Relaxed crystal structures

TaMo3Be8 (P3m1), relaxed in r2SCAN:
{"group": "P3m1", "cell": {"a": 4.483, "c": 7.335}, "sites": [["Ta", "1a", 0, 0, 0], ["Mo", "1a", 0, 0, 0.3747], ["Mo", "1b", "1/3", "2/3", 0.4982], ["Mo", "1b", "1/3", "2/3", 0.8655], ["Be", "1c", "2/3", "1/3", 0.4338], ["Be", "1c", "2/3", "1/3", 0.9339], ["Be", "3d", 0.4963, 0.5037, 0.1862], ["Be", "3d", 0.8364, 0.1636, 0.6835]]}

Ta4BeB7 (P-6m2), relaxed in r2SCAN:
{"group": "P-6m2", "cell": {"a": 6.271, "c": 3.267}, "sites": [["Ta", "1c", "1/3", "2/3", 0], ["Ta", "3j", 0.8315, 0.1685, 0], ["Be", "1b", 0, 0, 0.5], ["B", "1f", "2/3", "1/3", 0.5], ["B", "3k", 0.1705, 0.8295, 0.5], ["B", "3k", 0.4994, 0.5006, 0.5]]}

Ta3BeB8 (Fmm2), relaxed in r2SCAN:
{"group": "Fmm2", "cell": {"a": 6.055, "b": 10.521, "c": 6.706}, "sites": [["Be", "4a", 0, 0, 0.085], ["Ta", "4a", 0, 0, 0.4908], ["Ta", "8b", 0.25, 0.25, -0.0158], ["B", "8c", 0, 0.1652, 0.2333], ["B", "8c", 0, 0.1647, 0.7415], ["B", "16e", 0.2514, 0.0825, 0.2416]]}

Ta2MoB4 (Imm2), relaxed in r2SCAN:
{"group": "Im2m", "cell": {"a": 3.241, "b": 13.897, "c": 3.121}, "sites": [["Ta", "2b", 0, 0, 0.5], ["Ta", "2a", 0, 0.1883, 0], ["Mo", "2a", 0, 0.8157, 0], ["B", "2a", 0, 0.3665, 0], ["B", "2a", 0, 0.6346, 0], ["B", "2b", 0, 0.4355, 0.5], ["B", "2b", 0, 0.5652, 0.5]]}

Ta3MoB8 (Fmmm), relaxed in r2SCAN:
{"group": "Fmmm", "cell": {"a": 6.164, "b": 10.659, "c": 6.59}, "sites": [["Mo", "4a", 0, 0, 0], ["Ta", "4b", 0, 0, 0.5], ["Ta", "8e", 0.25, 0.25, 0], ["B", "16m", 0, 0.1665, 0.2506], ["B", "16k", 0.25, 0.0829, 0.25]]}

Ta4BeB7 (Cmm2), relaxed in r2SCAN:
{"group": "Cmm2", "cell": {"a": 6.272, "b": 6.53, "c": 5.432}, "sites": [["Be", "2a", 0, 0, 0], ["B", "2a", 0, 0, 0.3425], ["B", "2b", 0, 0.5, 0.0001], ["B", "2b", 0, 0.5, 0.3329], ["B", "4d", 0.2519, 0, 0.5011], ["B", "4d", 0.2573, 0, 0.8307], ["Ta", "4e", 0, 0.2494, 0.6657], ["Ta", "4c", 0.25, 0.25, 0.1695]]}

Ta4BeB7 (C2), relaxed in r2SCAN:
{"group": "C2", "cell": {"a": 7.249, "b": 5.425, "c": 6.278, "beta": 115.7}, "sites": [["Ta", "4c", 0.2495, 0, 0.8729], ["Ta", "4c", 0.2506, 0.0008, 0.3767], ["Be", "2a", 0, 0.8344, 0], ["B", "2a", 0, 0.1767, 0], ["B", "2b", 0, 0.1651, 0.5], ["B", "2b", 0, 0.8332, 0.5], ["B", "4c", 0.0007, 0.663, 0.7437], ["B", "4c", 0.0016, 0.334, 0.7492]]}
